Relaxed structures: Fm-3m Rh(111) on P21/m TiS3(001)

11 cells of Rh(111) on 4 of TiS3(001), with [2-31] along [010]; the film is strained by +4.1% and −4.9% in the plane and +0.3% along its normal. The learned potential PET-MAD placed the film on the substrate, for up to three pairs of terminations. DFT then relaxed up to 6 Å on each side of the interface, with the rest of the substrate held and the rest of the film rigid, and the same atoms of each slab alone.

The interface (Rh66S72Ti24), relaxed in r2SCAN+rVV10:
162
Lattice="6.8057 0 0 0 9.9758 0 0 0 50.4" pbc="T T F"
S 0.845 1.92 7.138
S 4.248 1.92 7.138
S 0.856 4.876 7.134
S 4.258 4.876 7.134
S 0.845 6.908 7.138
S 4.248 6.908 7.138
S 0.856 9.864 7.134
S 4.258 9.864 7.134
Ti 2.552 0.905 8.634
Ti 5.955 0.905 8.634
Ti 2.552 5.892 8.634
Ti 5.955 5.892 8.634
S 2.553 3.399 9.534
S 5.955 3.399 9.534
S 2.553 8.387 9.534
S 5.955 8.387 9.534
S 0.852 0.9 10.398
S 4.254 0.9 10.398
S 0.852 5.888 10.398
S 4.254 5.888 10.398
Ti 0.851 3.394 11.294
Ti 4.253 3.394 11.294
Ti 0.851 8.382 11.294
Ti 4.253 8.382 11.294
S 2.552 2.369 12.783
S 5.955 2.369 12.783
S 2.552 4.398 12.81
S 5.955 4.398 12.81
S 2.552 7.357 12.783
S 5.955 7.357 12.783
S 2.552 9.386 12.81
S 5.955 9.386 12.81
S 0.851 1.03 15.844
S 4.253 1.03 15.844
S 0.851 6.018 15.844
S 4.253 6.018 15.844
S 0.851 3.06 15.871
S 4.253 3.06 15.871
S 0.851 8.047 15.871
S 4.253 8.047 15.871
Ti 2.552 2.034 17.36
Ti 5.955 2.034 17.36
Ti 2.552 7.022 17.36
Ti 5.955 7.022 17.36
S 2.552 4.532 18.258
S 5.955 4.532 18.258
S 2.552 9.519 18.258
S 5.955 9.519 18.258
S 0.851 2.034 19.133
S 4.253 2.034 19.133
S 0.851 7.022 19.133
S 4.253 7.022 19.133
Ti 0.851 4.531 20.03
Ti 4.253 4.531 20.03
Ti 0.851 9.519 20.03
Ti 4.253 9.519 20.03
S 2.552 0.547 21.547
S 5.955 0.547 21.547
S 2.552 3.506 21.519
S 5.955 3.506 21.519
S 2.552 5.535 21.547
S 5.955 5.535 21.547
S 2.552 8.494 21.519
S 5.955 8.494 21.519
S 0.851 2.167 24.581
S 4.253 2.167 24.581
S 0.851 4.196 24.608
S 4.253 4.196 24.608
S 0.851 7.155 24.581
S 4.253 7.155 24.581
S 0.851 9.184 24.608
S 4.253 9.184 24.608
Ti 2.552 3.171 26.097
Ti 5.955 3.171 26.097
Ti 2.552 8.159 26.097
Ti 5.955 8.159 26.097
S 2.552 0.63 27.046
S 5.949 0.71 27.012
S 2.567 5.635 27.019
S 5.926 5.671 26.993
S 0.836 3.147 27.837
S 4.286 3.159 27.855
S 4.225 8.15 27.877
S 0.868 8.168 27.875
Ti 0.81 5.59 28.726
Ti 0.796 0.694 28.797
Ti 4.296 0.674 28.812
Ti 4.276 5.587 28.831
S 2.581 1.859 30.037
S 2.533 4.335 30.15
S 5.947 6.887 30.135
S 5.939 9.458 30.132
S 6.031 4.478 30.218
S 2.451 6.543 30.245
S 5.981 2.086 30.368
S 2.675 9.225 30.714
Rh 2.963 1.02 32.138
Rh 5.522 9.918 32.348
Rh 0.493 1.888 32.368
Rh 2.374 3.739 32.375
Rh 6.686 4.574 32.43
Rh 6.128 7.21 32.391
Rh 1.169 9.045 32.441
Rh 4.844 2.725 32.462
Rh 4.256 5.48 32.533
Rh 1.803 6.371 32.464
Rh 3.668 8.153 32.485
Rh 2.033 2.118 34.521
Rh 0.176 0.315 34.593
Rh 4.504 1.195 34.572
Rh 6.361 3.015 34.617
Rh 3.882 3.923 34.609
Rh 1.396 4.857 34.607
Rh 0.784 7.579 34.617
Rh 5.123 8.486 34.612
Rh 2.641 9.407 34.613
Rh 5.732 5.761 34.651
Rh 3.266 6.667 34.664
Rh 1.66 0.629 36.768
Rh 5.99 1.517 36.786
Rh 3.512 2.434 36.772
Rh 1.044 3.33 36.77
Rh 5.381 4.227 36.789
Rh 2.902 5.137 36.804
Rh 0.42 6.059 36.785
Rh 4.754 6.975 36.802
Rh 2.284 7.865 36.799
Rh 6.614 8.789 36.787
Rh 4.126 9.705 36.776
Rh 5.629 0.016 38.99
Rh 3.154 0.923 38.99
Rh 0.679 1.83 38.99
Rh 5.01 2.736 38.99
Rh 2.535 3.643 38.99
Rh 0.061 4.55 38.99
Rh 4.392 5.457 38.99
Rh 1.917 6.364 38.99
Rh 6.248 7.271 38.99
Rh 3.773 8.178 38.99
Rh 1.298 9.085 38.99
Rh 0.319 0.317 41.154
Rh 4.65 1.224 41.154
Rh 2.175 2.131 41.154
Rh 6.506 3.038 41.154
Rh 4.031 3.945 41.154
Rh 1.557 4.852 41.154
Rh 5.888 5.759 41.154
Rh 3.413 6.666 41.154
Rh 0.938 7.573 41.154
Rh 5.269 8.48 41.154
Rh 2.794 9.386 41.154
Rh 1.818 0.623 43.298
Rh 6.149 1.53 43.298
Rh 3.674 2.436 43.298
Rh 1.199 3.343 43.298
Rh 5.53 4.25 43.298
Rh 3.055 5.157 43.298
Rh 0.58 6.064 43.298
Rh 4.911 6.971 43.298
Rh 2.436 7.878 43.298
Rh 6.767 8.785 43.298
Rh 4.292 9.692 43.298

The strained slab of Fm-3m Rh(111) alone (Rh66), relaxed in r2SCAN+rVV10:
66
Lattice="6.8057 0 0 0 9.9758 0 0 0 24" pbc="T T F"
Rh 2.997 0.905 6.591
Rh 0.522 1.814 6.59
Rh 4.853 2.717 6.591
Rh 2.379 3.627 6.591
Rh 6.708 4.532 6.592
Rh 4.233 5.443 6.59
Rh 1.759 6.346 6.591
Rh 6.091 7.254 6.591
Rh 3.616 8.159 6.591
Rh 1.141 9.068 6.59
Rh 5.472 9.975 6.591
Rh 0.166 0.301 8.735
Rh 4.497 1.207 8.736
Rh 2.022 2.115 8.736
Rh 6.352 3.021 8.735
Rh 3.878 3.929 8.735
Rh 1.403 4.835 8.736
Rh 5.734 5.743 8.735
Rh 3.259 6.649 8.736
Rh 0.784 7.556 8.736
Rh 5.116 8.463 8.736
Rh 2.641 9.369 8.736
Rh 1.66 0.608 10.9
Rh 5.991 1.514 10.9
Rh 3.516 2.422 10.9
Rh 1.041 3.328 10.9
Rh 5.372 4.235 10.9
Rh 2.897 5.142 10.9
Rh 0.423 6.049 10.9
Rh 4.753 6.956 10.901
Rh 2.278 7.863 10.9
Rh 6.61 8.77 10.9
Rh 4.135 9.676 10.901
Rh 5.623 0.008 13.102
Rh 3.148 0.915 13.102
Rh 0.673 1.822 13.102
Rh 5.004 2.729 13.102
Rh 2.529 3.636 13.102
Rh 0.054 4.543 13.102
Rh 4.385 5.45 13.102
Rh 1.91 6.357 13.102
Rh 6.241 7.264 13.102
Rh 3.767 8.17 13.102
Rh 1.292 9.077 13.102
Rh 0.313 0.31 15.266
Rh 4.644 1.217 15.266
Rh 2.169 2.124 15.266
Rh 6.5 3.031 15.266
Rh 4.025 3.938 15.266
Rh 1.55 4.845 15.266
Rh 5.881 5.752 15.266
Rh 3.406 6.658 15.266
Rh 0.931 7.565 15.266
Rh 5.262 8.472 15.266
Rh 2.788 9.379 15.266
Rh 1.811 0.615 17.41
Rh 6.142 1.522 17.41
Rh 3.667 2.429 17.41
Rh 1.192 3.336 17.41
Rh 5.523 4.243 17.41
Rh 3.049 5.15 17.41
Rh 0.574 6.057 17.41
Rh 4.905 6.964 17.41
Rh 2.43 7.87 17.41
Rh 6.761 8.777 17.41
Rh 4.286 9.684 17.41
